Relaxed structures from a DFT study of an O vacancy holding one H in amorphous In-Ga oxide (In:Ga = 1:2)

They can include metastable forms and reference structures, such as a clean host or a free molecule. Learned potentials proposed many of the starting structures, and made any amorphous part.

A periodic cell (Ga48HIn24O107, charge +1), relaxed in r2SCAN:
180
Lattice="13.0655 0 0 0 13.0655 0 0 0 13.0655" pbc="T T T"
O 4.28 7.631 0.103
O 7.373 8.9 0.232
Ga 1.885 10.059 0.407
O 7.467 4.059 0.499
O 12.213 8.108 0.498
Ga 7.572 2.223 0.602
O 1.264 0.801 0.903
O 9.379 1.94 0.875
O 3.958 2.594 0.876
O 11.726 5.287 1.068
O 2.81 5.667 1.097
Ga 0.622 5.234 1.232
O 6.61 6.532 1.324
O 11.351 11.062 1.255
O 7.882 12.106 1.351
Ga 12.853 12.357 1.373
In 3.302 0.377 1.486
O 1.939 8.598 1.521
O 11.788 2.492 1.778
Ga 3.212 3.976 1.818
Ga 3.313 7.388 1.803
O 1.409 11.334 1.772
O 1.382 3.69 1.859
Ga 7.505 5.109 2.019
O 5.631 9.435 2.044
Ga 9.551 11.293 2.003
Ga 7.266 8.461 2.051
O 6.636 1.715 2.182
Ga 12.742 8.022 2.28
Ga 10.402 1.496 2.416
O 4.967 12.342 2.361
O 8.952 9.639 2.456
O 0.612 6.469 2.618
Ga 6.732 12.938 2.598
Ga 10.897 5.635 2.725
In 0.583 2.033 2.75
O 9.179 5.108 2.778
O 10.05 12.799 2.925
O 12.721 0.097 3.025
O 11.051 7.474 2.971
Ga 4.827 10.623 3.149
O 4.203 6.893 3.25
O 2.572 1.038 3.335
O 4.122 3.648 3.413
Ga 1.578 10.415 3.383
Ga 5.827 2.838 3.481
O 7.905 7.535 3.491
O 0.062 9.353 3.457
O 6.835 4.346 3.581
Ga 9.582 8.372 3.821
O 11.832 4.723 4.011
O 3.253 10.118 3.973
O 10.089 2.068 4.17
O 7.597 12.65 4.163
In 0.56 5.782 4.594
O 12.764 2.084 4.742
In 8.259 5.602 4.716
O 1.63 4.048 4.779
O 5.53 10.988 4.801
In 9.535 0.222 4.944
Ga 13.056 0.167 4.859
O 5.453 1.659 4.874
O 0.893 11.393 4.885
Ga 3.939 6.975 5.009
O 10.233 9.709 4.977
Ga 11.162 3.357 5.075
Ga 3.406 4.017 5.119
In 12.137 10.285 5.065
In 3.409 0.789 5.198
O 2.111 7.124 5.274
O 9.627 7.076 5.315
Ga 7.141 11.464 5.543
O 9.527 4.226 5.77
O 11.625 12.427 5.817
O 4.38 5.339 5.925
O 4.898 8.198 5.982
O 7.501 9.603 5.976
O 1.381 0.578 6.069
O 6.963 6.279 6.204
O 12.579 6.54 6.225
In 4.242 10.148 6.194
O 8.941 11.842 6.296
O 3.193 2.607 6.356
O 8.345 1.524 6.511
Ga 6.416 1.623 6.474
In 0.937 2.728 6.48
Ga 6.655 8.055 6.534
O 3.653 12.298 6.633
Ga 10.752 6.832 6.665
O 12.033 3.542 6.808
O 13.005 9.475 6.783
O 6.781 3.518 6.912
In 9.296 9.84 6.941
In 1.623 11.586 6.942
O 6.563 12.689 6.905
In 1.404 7.883 7.038
Ga 8.65 3.313 7.053
Ga 5.833 5.113 7.176
O 2.541 9.704 7.378
O 1.4 4.718 7.537
Ga 12.733 5.336 7.829
O 10.438 8.294 7.777
Ga 11.649 12.373 7.764
O 5.168 1.398 7.859
Ga 5.044 12.497 8.004
In 8.496 12.999 8.04
O 10.889 5.665 8.063
O 5.122 10.604 8.128
O 10.554 0.668 8.229
Ga 3.713 2.423 8.24
O 10.808 10.765 8.21
O 7.027 8.3 8.327
Ga 11.953 9.229 8.263
O 3.039 7.18 8.384
O 0.273 12.065 8.368
O 0.441 2.027 8.545
O 4.218 4.23 8.56
Ga 2.709 5.391 8.644
O 0.194 7.125 8.634
In 11.519 2.54 8.683
O 9.527 3.261 8.687
O 6.381 5.705 8.853
O 8.242 11.108 8.962
In 3.229 9.034 9.482
O 7.733 1.12 9.589
Ga 1.863 1.492 9.574
Ga 7.525 7.078 9.629
In 6.553 10.002 9.6
O 12.295 4.414 9.658
Ga 10.77 5.66 9.926
O 12.725 9.447 9.899
O 5.199 12.746 9.878
O 9.033 6.154 10.089
O 2.508 10.937 10.079
Ga 8.822 2.478 10.204
In 5.719 4.462 10.344
In 9.794 10.66 10.298
O 2.061 4.991 10.366
Ga 0.265 7.756 10.38
In 0.465 11.4 10.427
O 8.173 8.83 10.546
Ga 6.21 1.054 10.596
O 11.472 11.964 10.56
O 4.902 9.306 10.707
O 5.076 2.481 10.782
O 1.155 0.345 10.867
H 2.516 3.571 10.878
O 7.623 3.605 10.943
O 11.82 6.871 10.999
O 1.962 7.98 11.042
O 10.339 1.865 11.109
Ga 0.396 4.407 11.095
O 2.368 2.645 11.239
In 4.035 11.71 11.291
O 6.789 6.449 11.406
Ga 10.685 0.108 11.683
O 10.521 4.709 11.788
O 9.138 12.161 11.785
O 6.208 11.236 11.908
O 12.91 2.917 12.039
O 4.53 5.129 11.969
In 8.479 5.245 11.979
In 2.734 6.289 12.022
O 10.306 9.521 11.981
Ga 3.92 2.159 12.175
Ga 8.781 8.452 12.244
Ga 0.543 1.25 12.349
O 6.945 0.995 12.379
O 3.851 0.354 12.51
O 0.706 5.618 12.486
O 0.382 10.522 12.461
Ga 7.519 12.268 12.62
Ga 11.293 6.552 12.773
Ga 5.638 6.368 12.853
In 5.373 9.509 12.899
O 12.028 0.329 12.96
In 11.018 3.064 12.977
O 9.467 6.908 12.976
Ga 11.785 9.83 12.992
O 3.55 10.616 13.03

A periodic cell (Ga48HIn24O107, charge +1), relaxed in HSE06:
180
Lattice="13.0655 0 0 0 13.0655 0 0 0 13.0655" pbc="T T T"
O 4.286 7.64 0.104
O 7.362 8.882 0.223
Ga 1.867 10.046 0.394
O 7.497 4.059 0.499
O 12.198 8.112 0.499
Ga 7.578 2.226 0.613
O 1.277 0.803 0.9
O 9.378 1.946 0.899
O 3.936 2.594 0.866
O 11.725 5.3 1.074
O 2.832 5.656 1.095
Ga 0.606 5.217 1.246
O 11.334 11.061 1.242
O 6.604 6.523 1.321
O 7.885 12.124 1.367
Ga 12.838 12.342 1.372
In 3.321 0.413 1.488
O 1.911 8.566 1.483
O 11.79 2.472 1.76
Ga 3.209 3.972 1.826
Ga 3.304 7.382 1.79
O 1.371 11.309 1.754
O 1.382 3.694 1.895
Ga 7.515 5.116 2.013
Ga 7.272 8.48 2.05
O 5.653 9.469 2.046
Ga 9.548 11.303 2.005
O 6.632 1.725 2.19
Ga 12.779 8.026 2.265
Ga 10.404 1.498 2.425
O 8.954 9.647 2.443
O 4.968 12.359 2.378
O 0.616 6.46 2.625
Ga 6.731 12.951 2.609
In 0.582 2.011 2.725
Ga 10.904 5.652 2.729
O 9.182 5.142 2.782
O 10.05 12.801 2.936
O 12.733 0.085 3.022
O 11.076 7.486 2.962
Ga 4.833 10.637 3.158
O 2.584 1.035 3.334
O 4.176 6.937 3.258
O 4.129 3.66 3.417
Ga 1.577 10.443 3.381
Ga 5.836 2.853 3.493
O 7.92 7.551 3.481
O 0.086 9.349 3.458
O 6.854 4.351 3.575
Ga 9.602 8.372 3.793
O 11.834 4.732 4.009
O 3.251 10.149 3.955
O 10.108 2.056 4.182
O 7.59 12.65 4.174
In 0.564 5.79 4.599
O 12.787 2.087 4.718
In 8.27 5.62 4.711
O 1.64 4.078 4.813
O 5.535 10.967 4.817
In 9.52 0.222 4.943
Ga 13.05 0.174 4.858
O 5.455 1.674 4.881
O 10.261 9.722 4.934
O 0.892 11.396 4.892
Ga 3.937 6.987 5.018
Ga 11.165 3.366 5.064
Ga 3.414 4.028 5.126
In 12.166 10.271 5.061
In 3.406 0.803 5.197
O 2.114 7.118 5.308
O 9.65 7.079 5.299
Ga 7.132 11.472 5.562
O 9.52 4.225 5.762
O 11.631 12.422 5.815
O 4.399 5.346 5.922
O 4.899 8.211 5.984
O 7.51 9.613 6.016
O 1.383 0.582 6.06
O 6.977 6.295 6.198
O 12.584 6.523 6.227
In 4.245 10.155 6.213
O 3.193 2.61 6.348
O 8.939 11.85 6.3
O 8.344 1.523 6.516
Ga 6.416 1.631 6.48
In 0.938 2.735 6.466
Ga 6.652 8.063 6.543
O 3.655 12.315 6.628
Ga 10.766 6.825 6.657
O 12.032 3.53 6.785
O 12.996 9.447 6.776
O 6.789 3.523 6.906
In 9.346 9.846 6.869
In 1.635 11.609 6.936
O 6.567 12.707 6.911
Ga 8.653 3.311 7.046
In 1.418 7.899 7.055
Ga 5.857 5.122 7.165
O 2.54 9.726 7.38
O 1.396 4.698 7.566
O 10.447 8.303 7.74
Ga 12.746 5.347 7.836
Ga 11.645 12.367 7.755
O 5.164 1.409 7.859
Ga 5.047 12.516 8.009
In 8.497 13.002 8.047
O 10.906 5.671 8.067
O 5.141 10.632 8.109
O 10.558 0.66 8.233
Ga 3.705 2.432 8.234
O 10.79 10.765 8.202
O 6.974 8.269 8.344
Ga 11.945 9.245 8.257
O 3.028 7.189 8.413
O 0.265 12.028 8.353
O 0.425 2.006 8.512
In 11.519 2.542 8.636
O 4.2 4.232 8.576
O 0.218 7.106 8.632
O 9.533 3.242 8.681
Ga 2.697 5.392 8.666
O 6.389 5.678 8.854
O 8.218 11.149 9.012
In 3.21 9.023 9.527
O 7.73 1.123 9.59
Ga 1.839 1.488 9.559
Ga 7.521 7.061 9.634
In 6.551 9.984 9.563
O 12.285 4.394 9.661
Ga 10.773 5.645 9.93
O 12.736 9.43 9.879
O 5.181 12.76 9.888
O 9.042 6.151 10.084
O 2.498 10.92 10.11
Ga 8.822 2.474 10.205
In 5.715 4.453 10.342
In 9.766 10.668 10.308
O 2.045 4.977 10.383
Ga 0.263 7.743 10.372
In 0.455 11.39 10.422
O 8.161 8.828 10.533
Ga 6.212 1.053 10.603
O 11.457 11.943 10.561
O 4.901 9.354 10.698
O 1.131 0.341 10.849
O 5.086 2.483 10.805
H 2.494 3.556 10.876
O 7.625 3.614 10.925
O 11.841 6.836 11.007
O 1.956 7.947 11.049
O 10.307 1.842 11.144
Ga 0.377 4.398 11.106
O 2.361 2.629 11.227
In 4.041 11.7 11.3
O 6.804 6.45 11.406
Ga 10.683 0.089 11.689
O 10.513 4.689 11.799
O 9.14 12.146 11.821
O 4.54 5.16 11.945
O 12.903 2.899 12.04
In 8.482 5.237 11.967
In 2.726 6.264 12.032
O 10.296 9.51 11.963
O 6.182 11.261 11.966
Ga 3.905 2.144 12.166
Ga 8.766 8.444 12.227
Ga 0.545 1.235 12.347
O 6.959 1.004 12.383
O 0.365 10.497 12.443
O 3.842 0.346 12.516
O 0.718 5.585 12.506
Ga 7.516 12.277 12.639
Ga 5.644 6.386 12.845
Ga 11.288 6.555 12.779
O 9.464 6.904 12.948
In 5.369 9.522 12.914
O 12.041 0.302 12.953
In 11.009 3.038 12.965
Ga 11.766 9.826 12.982
O 3.532 10.595 13.02
